Relaxed structures from a DFT study of these cases:
- the reaction Zn* + CH3CN(g) → Zn(CH3CN)* at a top Zn atom (originally bonded to 4 F and 1 O) on fluorinated wurtzite ZnO(10-10), with 11.9 F per nm²
- the reaction Zn(CH3CN)* + 2 F* → Zn vacancy + ZnF2(CH3CN)(g) at a top Zn atom (originally bonded to 4 F and 1 O) on fluorinated wurtzite ZnO(10-10), with 11.9 F per nm²
- the reaction Zn* + 2 F* → Zn vacancy + ZnF2(g) at a top Zn atom (originally bonded to 4 F and 1 O) on fluorinated wurtzite ZnO(10-10), with 11.9 F per nm²
- the reaction Zn* + 2 F* + CH3CN(g) → Zn vacancy + ZnF2(CH3CN)(g) at a top Zn atom (originally bonded to 4 F and 1 O) on fluorinated wurtzite ZnO(10-10), with 11.9 F per nm²
- a top Zn atom (originally bonded to 4 F and 1 O) carrying 1 CH3CN on fluorinated wurtzite ZnO(10-10), with 11.9 F per nm²

They can include metastable forms and reference structures, such as a clean host or a free molecule. Learned potentials proposed many of the starting structures, and made any amorphous part.

A slab (2 C, 32 F, 3 H, 1 N, 48 O and 64 Zn atoms), relaxed in r2SCAN+rVV10 with the first 72 atoms held:
150
Lattice="12.232 0 0 -5.4269 10.9622 0 0 0 32.5" pbc="T T F"
F 7.604 2.604 6
F 3.189 5.344 6
F -1.225 8.085 6
F 6.592 10.825 6
F 5.708 0.108 6.566
F 1.293 2.848 6.566
F 9.11 5.589 6.566
F 4.696 8.329 6.566
Zn 0.763 1.065 7.164
Zn 8.58 3.806 7.164
Zn 4.166 6.546 7.164
Zn -0.249 9.287 7.164
Zn 6.806 1.475 7.353
Zn 2.391 4.216 7.353
Zn -2.023 6.957 7.353
Zn 5.794 9.697 7.353
O 2.419 0.333 7.753
O 10.237 3.073 7.753
O 5.822 5.814 7.753
O 1.407 8.554 7.753
F 8.484 0.379 7.923
F 4.069 3.119 7.923
F -0.345 5.86 7.923
F 7.472 8.6 7.923
O 11.643 0.29 8.563
Zn 10.093 1.431 8.645
O 7.228 3.031 8.563
Zn 5.678 4.171 8.645
O 2.813 5.771 8.563
Zn 1.264 6.912 8.645
O -1.601 8.512 8.563
Zn -3.151 9.652 8.645
Zn 3.641 1.34 8.679
Zn -0.774 4.081 8.679
Zn 7.043 6.822 8.679
Zn 2.629 9.562 8.679
F 5.519 0.695 8.988
F 1.105 3.436 8.988
F 8.922 6.176 8.988
F 4.507 8.917 8.988
Zn 12.2 0.006 10.413
Zn 7.785 2.747 10.413
Zn 3.371 5.487 10.413
Zn -1.044 8.228 10.413
O 9.46 1.704 10.505
O 5.045 4.444 10.505
O 0.63 7.185 10.505
O -3.784 9.925 10.505
O 3.331 1.725 10.573
O -1.083 4.466 10.573
O 6.734 7.206 10.573
O 2.319 9.947 10.573
Zn 6.114 0.017 10.766
Zn 1.699 2.757 10.766
Zn -2.716 5.498 10.766
Zn 5.102 8.238 10.766
Zn 9.171 0.023 11.44
Zn 10.832 2.724 11.447
Zn 4.756 2.763 11.44
Zn 0.342 5.504 11.44
Zn 6.417 5.465 11.447
Zn -4.073 8.244 11.44
Zn 2.002 8.205 11.447
Zn -2.412 10.946 11.447
O 0.27 1.677 11.48
O 6.446 1.766 11.519
O 8.087 4.417 11.48
O 2.031 4.507 11.519
O -2.384 7.247 11.519
O 3.673 7.158 11.48
O -0.742 9.898 11.48
O 5.433 9.988 11.519
O 2.481 0.3 13.339
O 8.656 0.394 13.305
Zn 0.803 1.343 13.349
O 10.311 3.038 13.348
O 4.242 3.13 13.309
Zn 8.615 4.046 13.337
O 5.884 5.772 13.343
O -0.152 5.869 13.324
Zn 4.191 6.793 13.344
O 1.477 8.502 13.349
O 7.663 8.602 13.313
Zn -0.193 9.553 13.34
Zn 6.978 1.413 13.379
Zn 2.557 4.151 13.384
Zn -1.832 6.89 13.376
Zn 5.991 9.624 13.36
Zn 7.337 6.842 14.036
Zn 2.901 9.602 14.038
Zn 3.909 1.382 14.063
Zn -0.509 4.134 14.1
O 5.55 0.344 14.217
O 1.127 3.083 14.234
O 8.963 5.795 14.174
O 4.541 8.565 14.176
O 11.66 0.34 14.298
O 2.844 5.815 14.346
O -1.532 8.558 14.322
Zn 9.988 1.373 14.411
O 7.269 3.068 14.352
Zn 5.585 4.101 14.416
Zn -3.208 9.578 14.401
Zn 1.161 6.847 14.472
F 3.319 2.036 15.85
F 6.72 7.486 15.829
F 2.312 10.264 15.831
F -1.097 4.799 15.893
Zn 4.837 8.174 16.045
Zn 0.065 0.049 16.123
Zn 1.423 2.731 16.142
Zn 9.253 5.423 16.078
Zn 0.421 10.915 16.109
Zn 7.916 2.792 16.208
Zn 3.457 5.506 16.205
Zn -0.917 8.268 16.201
O -3.804 9.898 16.23
O 9.461 1.637 16.277
O 5.029 4.374 16.266
O 0.643 7.152 16.336
F -2.694 7.311 16.566
F 6.303 1.72 16.897
F 1.845 4.494 16.874
F 5.282 9.934 16.853
O 0.299 1.627 17.085
O 8.052 4.453 17.073
O 3.738 7.146 17.075
O -0.812 9.937 17.054
Zn 9.033 0.058 17.446
Zn 7.978 8.333 17.374
Zn 4.626 2.821 17.474
Zn 6.37 5.185 17.606
Zn 2.066 7.863 17.646
Zn -2.48 10.683 17.595
Zn 10.857 2.328 17.665
Zn 0.137 5.646 17.677
F 3.537 1.457 18.283
F -0.714 4.001 18.319
F 6.999 6.933 18.287
F 2.532 9.656 18.263
F 9.867 1.128 18.829
F 5.456 3.959 18.816
N -1.382 6.605 18.766
F -3.391 9.391 18.78
F 1.413 6.53 18.871
C -2.099 6.841 19.633
H 8.2 6.97 20.353
C -3.011 7.127 20.707
H -2.9 8.169 21.004
H -2.803 6.465 21.548

A slab (2 C, 32 F, 3 H, 1 N, 48 O and 64 Zn atoms), relaxed in r2SCAN+rVV10 with the first 72 atoms held:
150
Lattice="12.232 0 0 -5.4269 10.9622 0 0 0 32.5" pbc="T T F"
F 7.604 2.604 6
F 3.189 5.344 6
F -1.225 8.085 6
F 6.592 10.825 6
F 5.708 0.108 6.566
F 1.293 2.848 6.566
F 9.11 5.589 6.566
F 4.696 8.329 6.566
Zn 0.763 1.065 7.164
Zn 8.58 3.806 7.164
Zn 4.166 6.546 7.164
Zn -0.249 9.287 7.164
Zn 6.806 1.475 7.353
Zn 2.391 4.216 7.353
Zn -2.023 6.957 7.353
Zn 5.794 9.697 7.353
O 2.419 0.333 7.753
O 10.237 3.073 7.753
O 5.822 5.814 7.753
O 1.407 8.554 7.753
F 8.484 0.379 7.923
F 4.069 3.119 7.923
F -0.345 5.86 7.923
F 7.472 8.6 7.923
O 11.643 0.29 8.563
Zn 10.093 1.431 8.645
O 7.228 3.031 8.563
Zn 5.678 4.171 8.645
O 2.813 5.771 8.563
Zn 1.264 6.912 8.645
O -1.601 8.512 8.563
Zn -3.151 9.652 8.645
Zn 3.641 1.34 8.679
Zn -0.774 4.081 8.679
Zn 7.043 6.822 8.679
Zn 2.629 9.562 8.679
F 5.519 0.695 8.988
F 1.105 3.436 8.988
F 8.922 6.176 8.988
F 4.507 8.917 8.988
Zn 12.2 0.006 10.413
Zn 7.785 2.747 10.413
Zn 3.371 5.487 10.413
Zn -1.044 8.228 10.413
O 9.46 1.704 10.505
O 5.045 4.444 10.505
O 0.63 7.185 10.505
O -3.784 9.925 10.505
O 3.331 1.725 10.573
O -1.083 4.466 10.573
O 6.734 7.206 10.573
O 2.319 9.947 10.573
Zn 6.114 0.017 10.766
Zn 1.699 2.757 10.766
Zn -2.716 5.498 10.766
Zn 5.102 8.238 10.766
Zn 9.171 0.023 11.44
Zn 10.832 2.724 11.447
Zn 4.756 2.763 11.44
Zn 0.342 5.504 11.44
Zn 6.417 5.465 11.447
Zn -4.073 8.244 11.44
Zn 2.002 8.205 11.447
Zn -2.412 10.946 11.447
O 0.27 1.677 11.48
O 6.446 1.766 11.519
O 8.087 4.417 11.48
O 2.031 4.507 11.519
O -2.384 7.247 11.519
O 3.673 7.158 11.48
O -0.742 9.898 11.48
O 5.433 9.988 11.519
O 2.48 0.299 13.338
O 8.656 0.394 13.305
Zn 0.802 1.343 13.348
O 10.312 3.039 13.349
O 4.242 3.129 13.309
Zn 8.615 4.046 13.337
O 5.883 5.771 13.343
O -0.152 5.869 13.323
Zn 4.191 6.793 13.344
O 1.477 8.503 13.349
O 7.662 8.602 13.313
Zn -0.194 9.553 13.341
Zn 6.978 1.413 13.378
Zn 2.558 4.151 13.384
Zn -1.831 6.89 13.376
Zn 5.99 9.625 13.36
Zn 7.336 6.841 14.036
Zn 2.9 9.603 14.037
Zn 3.908 1.38 14.064
Zn -0.508 4.135 14.099
O 5.55 0.344 14.217
O 1.127 3.083 14.234
O 8.963 5.796 14.174
O 4.54 8.565 14.177
O 11.66 0.34 14.299
O 2.844 5.815 14.346
O -1.532 8.558 14.322
Zn 9.987 1.374 14.411
O 7.27 3.068 14.352
Zn 5.586 4.101 14.416
Zn -3.209 9.578 14.4
Zn 1.161 6.847 14.472
F 3.317 2.034 15.85
F 6.719 7.483 15.83
F 2.313 10.264 15.832
F -1.094 4.807 15.891
Zn 4.837 8.173 16.046
Zn 0.064 0.049 16.123
Zn 1.424 2.73 16.141
Zn 9.254 5.425 16.078
Zn 0.423 10.916 16.11
Zn 7.918 2.793 16.209
Zn 3.457 5.504 16.204
Zn -0.917 8.268 16.201
O -3.805 9.898 16.229
O 9.463 1.636 16.279
O 5.029 4.373 16.266
O 0.644 7.154 16.336
F -2.694 7.313 16.566
F 6.307 1.72 16.9
F 1.842 4.495 16.872
F 5.284 9.932 16.853
O 0.303 1.625 17.089
O 8.051 4.455 17.071
O 3.74 7.143 17.076
O -0.813 9.939 17.052
Zn 9.033 0.057 17.446
Zn 7.977 8.335 17.374
Zn 4.63 2.822 17.476
Zn 6.37 5.189 17.603
Zn 2.068 7.86 17.649
Zn -2.48 10.686 17.593
Zn 10.86 2.324 17.668
Zn 0.136 5.646 17.674
F 3.542 1.459 18.284
F -0.718 4.001 18.316
F 7 6.934 18.288
F 2.534 9.654 18.263
F 9.871 1.123 18.83
F 5.457 3.964 18.816
N -1.383 6.605 18.766
F -3.394 9.398 18.78
F 1.411 6.528 18.87
C -2.102 6.837 19.633
H 8.201 6.883 20.373
C -3.018 7.119 20.705
H -2.968 8.18 20.946
H -2.76 6.516 21.575

A slab (2 C, 32 F, 3 H, 1 N, 48 O and 64 Zn atoms), relaxed in r2SCAN+rVV10 with the first 72 atoms held:
150
Lattice="12.232 0 0 -5.4269 10.9622 0 0 0 32.5" pbc="T T F"
F 7.604 2.604 6
F 3.189 5.344 6
F -1.225 8.085 6
F 6.592 10.825 6
F 5.708 0.108 6.566
F 1.293 2.848 6.566
F 9.11 5.589 6.566
F 4.696 8.329 6.566
Zn 0.763 1.065 7.164
Zn 8.58 3.806 7.164
Zn 4.166 6.546 7.164
Zn -0.249 9.287 7.164
Zn 6.806 1.475 7.353
Zn 2.391 4.216 7.353
Zn -2.023 6.957 7.353
Zn 5.794 9.697 7.353
O 2.419 0.333 7.753
O 10.237 3.073 7.753
O 5.822 5.814 7.753
O 1.407 8.554 7.753
F 8.484 0.379 7.923
F 4.069 3.119 7.923
F -0.345 5.86 7.923
F 7.472 8.6 7.923
O 11.643 0.29 8.563
Zn 10.093 1.431 8.645
O 7.228 3.031 8.563
Zn 5.678 4.171 8.645
O 2.813 5.771 8.563
Zn 1.264 6.912 8.645
O -1.601 8.512 8.563
Zn -3.151 9.652 8.645
Zn 3.641 1.34 8.679
Zn -0.774 4.081 8.679
Zn 7.043 6.822 8.679
Zn 2.629 9.562 8.679
F 5.519 0.695 8.988
F 1.105 3.436 8.988
F 8.922 6.176 8.988
F 4.507 8.917 8.988
Zn 12.2 0.006 10.413
Zn 7.785 2.747 10.413
Zn 3.371 5.487 10.413
Zn -1.044 8.228 10.413
O 9.46 1.704 10.505
O 5.045 4.444 10.505
O 0.63 7.185 10.505
O -3.784 9.925 10.505
O 3.331 1.725 10.573
O -1.083 4.466 10.573
O 6.734 7.206 10.573
O 2.319 9.947 10.573
Zn 6.114 0.017 10.766
Zn 1.699 2.757 10.766
Zn -2.716 5.498 10.766
Zn 5.102 8.238 10.766
Zn 9.171 0.023 11.44
Zn 10.832 2.724 11.447
Zn 4.756 2.763 11.44
Zn 0.342 5.504 11.44
Zn 6.417 5.465 11.447
Zn -4.073 8.244 11.44
Zn 2.002 8.205 11.447
Zn -2.412 10.946 11.447
O 0.27 1.677 11.48
O 6.446 1.766 11.519
O 8.087 4.417 11.48
O 2.031 4.507 11.519
O -2.384 7.247 11.519
O 3.673 7.158 11.48
O -0.742 9.898 11.48
O 5.433 9.988 11.519
O 2.473 0.301 13.338
O 8.658 0.381 13.305
Zn 0.791 1.332 13.344
O 10.291 3.027 13.317
O 4.244 3.122 13.309
O 5.894 5.784 13.345
O -0.162 5.861 13.335
Zn 4.207 6.814 13.347
O 1.475 8.536 13.309
O 7.642 8.608 13.308
Zn 6.983 1.404 13.373
Zn 8.621 4.076 13.352
Zn 2.571 4.152 13.37
Zn -1.837 6.899 13.382
Zn -0.218 9.54 13.352
Zn 5.968 9.637 13.383
Zn 3.917 1.369 14.051
Zn -0.526 4.12 14.077
Zn 7.346 6.847 14.057
Zn 2.889 9.598 14.066
O 5.552 0.336 14.215
O 1.134 3.09 14.212
O 8.98 5.814 14.242
O 4.534 8.565 14.23
O 11.662 0.352 14.34
O 7.26 3.075 14.326
O 2.859 5.809 14.338
O -1.575 8.562 14.346
Zn 9.973 1.382 14.4
Zn 5.583 4.109 14.406
Zn 1.185 6.872 14.419
Zn -3.245 9.588 14.405
F 3.3 1.995 15.847
F 6.75 7.531 15.833
F 2.328 10.316 15.843
F -1.291 4.333 15.877
Zn 1.426 2.719 16.083
Zn 4.857 8.171 16.112
Zn 0.434 10.904 16.107
Zn 0.064 0.106 16.19
Zn 7.851 2.818 16.19
Zn 9.299 5.43 16.155
Zn 3.481 5.543 16.179
O 0.769 7.395 16.189
Zn -0.889 8.278 16.214
O -3.825 9.907 16.245
O 9.401 1.656 16.255
O 5.019 4.373 16.253
F 6.254 1.736 16.9
F -2.555 7.244 16.861
F 5.302 9.953 16.884
F 1.948 4.412 17.025
O 0.242 1.744 17.112
O 8.012 4.464 17.071
O 3.753 7.128 17.144
O -0.817 9.966 17.068
Zn 8.016 8.335 17.432
Zn 9.064 0.095 17.466
Zn 10.75 2.529 17.479
Zn 4.585 2.837 17.461
Zn 2.033 7.892 17.548
Zn 6.351 5.202 17.64
Zn -2.474 10.706 17.562
F 3.45 1.505 18.3
F 6.945 6.971 18.271
F 2.606 9.652 18.262
F -1.021 4.201 18.405
Zn 0.745 4.897 18.604
F 9.985 1.206 18.78
F 5.365 3.994 18.818
F -3.481 9.543 18.805
F 1.233 6.655 18.914
N 1.294 3.417 19.787
H 1.285 0.262 19.936
H -0.391 0.85 20.079
C 1.03 2.331 20.064
C 0.64 0.999 20.42
H 0.693 0.876 21.502

A slab (2 C, 32 F, 3 H, 1 N, 48 O and 64 Zn atoms), relaxed in r2SCAN+rVV10 with the first 72 atoms held:
150
Lattice="12.232 0 0 -5.4269 10.9622 0 0 0 32.5" pbc="T T F"
F 7.604 2.604 6
F 3.189 5.344 6
F -1.225 8.085 6
F 6.592 10.825 6
F 5.708 0.108 6.566
F 1.293 2.848 6.566
F 9.11 5.589 6.566
F 4.696 8.329 6.566
Zn 0.763 1.065 7.164
Zn 8.58 3.806 7.164
Zn 4.166 6.546 7.164
Zn -0.249 9.287 7.164
Zn 6.806 1.475 7.353
Zn 2.391 4.216 7.353
Zn -2.023 6.957 7.353
Zn 5.794 9.697 7.353
O 2.419 0.333 7.753
O 10.237 3.073 7.753
O 5.822 5.814 7.753
O 1.407 8.554 7.753
F 8.484 0.379 7.923
F 4.069 3.119 7.923
F -0.345 5.86 7.923
F 7.472 8.6 7.923
O 11.643 0.29 8.563
Zn 10.093 1.431 8.645
O 7.228 3.031 8.563
Zn 5.678 4.171 8.645
O 2.813 5.771 8.563
Zn 1.264 6.912 8.645
O -1.601 8.512 8.563
Zn -3.151 9.652 8.645
Zn 3.641 1.34 8.679
Zn -0.774 4.081 8.679
Zn 7.043 6.822 8.679
Zn 2.629 9.562 8.679
F 5.519 0.695 8.988
F 1.105 3.436 8.988
F 8.922 6.176 8.988
F 4.507 8.917 8.988
Zn 12.2 0.006 10.413
Zn 7.785 2.747 10.413
Zn 3.371 5.487 10.413
Zn -1.044 8.228 10.413
O 9.46 1.704 10.505
O 5.045 4.444 10.505
O 0.63 7.185 10.505
O -3.784 9.925 10.505
O 3.331 1.725 10.573
O -1.083 4.466 10.573
O 6.734 7.206 10.573
O 2.319 9.947 10.573
Zn 6.114 0.017 10.766
Zn 1.699 2.757 10.766
Zn -2.716 5.498 10.766
Zn 5.102 8.238 10.766
Zn 9.171 0.023 11.44
Zn 10.832 2.724 11.447
Zn 4.756 2.763 11.44
Zn 0.342 5.504 11.44
Zn 6.417 5.465 11.447
Zn -4.073 8.244 11.44
Zn 2.002 8.205 11.447
Zn -2.412 10.946 11.447
O 0.27 1.677 11.48
O 6.446 1.766 11.519
O 8.087 4.417 11.48
O 2.031 4.507 11.519
O -2.384 7.247 11.519
O 3.673 7.158 11.48
O -0.742 9.898 11.48
O 5.433 9.988 11.519
O 2.492 0.297 13.342
O 8.622 0.344 13.325
Zn 0.805 1.315 13.337
O 10.242 2.986 13.273
O 4.259 3.148 13.308
O -0.193 5.842 13.325
O 5.917 5.819 13.35
Zn 4.23 6.85 13.347
O 1.433 8.471 13.329
O 7.663 8.609 13.318
Zn -0.224 9.538 13.348
Zn 6.981 1.421 13.369
Zn 8.626 4.113 13.376
Zn 2.593 4.187 13.369
Zn -1.863 6.891 13.398
Zn 5.992 9.646 13.38
Zn -0.511 4.055 13.939
Zn 3.912 1.399 14.041
Zn 7.373 6.855 14.111
Zn 2.852 9.56 14.063
O 5.543 0.345 14.205
O 1.159 3.084 14.156
O 4.541 8.606 14.217
O 7.242 3.094 14.308
O 8.995 5.815 14.33
O 2.864 5.857 14.312
O 11.673 0.361 14.351
Zn 9.967 1.359 14.386
Zn 5.583 4.151 14.409
O -1.569 8.56 14.363
Zn -3.244 9.599 14.432
Zn 1.145 6.818 14.453
F -1.411 4.074 15.669
F 3.312 2.065 15.836
F 6.726 7.634 15.84
F 2.067 9.841 15.88
Zn 1.435 2.814 16.059
Zn 4.86 8.312 16.12
Zn 0.375 10.931 16.088
Zn 0.094 0.214 16.216
O 9.359 1.632 16.226
Zn 7.837 2.823 16.158
Zn 3.51 5.666 16.172
Zn -0.924 8.253 16.223
O 5.016 4.461 16.253
Zn 9.406 5.42 16.294
O 0.571 7.055 16.302
O -3.821 9.977 16.261
F 1.923 4.571 16.781
F 6.214 1.751 16.851
F -2.619 7.304 16.878
O 3.601 7.328 17.034
F 5.353 10.047 16.978
O 0.191 1.895 17.07
O 8.014 4.445 17.063
O -0.789 9.92 17.096
Zn 10.746 2.804 17.359
Zn 4.567 2.884 17.421
Zn 1.991 8.237 17.504
Zn 7.962 8.393 17.455
Zn 9.214 0.307 17.627
Zn 6.38 5.195 17.649
Zn -2.446 10.675 17.612
F -1.357 4.839 17.905
Zn 0.428 5.765 17.855
F 3.467 1.512 18.274
F 6.898 6.987 18.257
F 2.681 9.945 18.332
F 10.047 1.629 18.789
F 5.357 3.991 18.806
F -3.519 9.572 18.822
F 0.987 7.329 18.877
N 0.919 4.35 19.252
C 0.94 3.301 19.724
H 0.053 1.458 19.981
H 1.837 1.455 19.972
C 0.949 1.989 20.311
H 0.955 2.069 21.398

A molecule (2 C, 2 F, 3 H, 1 N and 1 Zn atoms), relaxed in r2SCAN+rVV10:
9
pbc="F F F"
Zn 0.944 2.55 0.144
F 0.565 3.025 1.793
F 1.592 2.804 -1.469
N 0.211 0.571 0.043
C -0.187 -0.504 -0.024
C -0.685 -1.853 -0.107
H -0.159 -2.484 0.609
H -1.751 -1.866 0.123
H -0.529 -2.243 -1.112
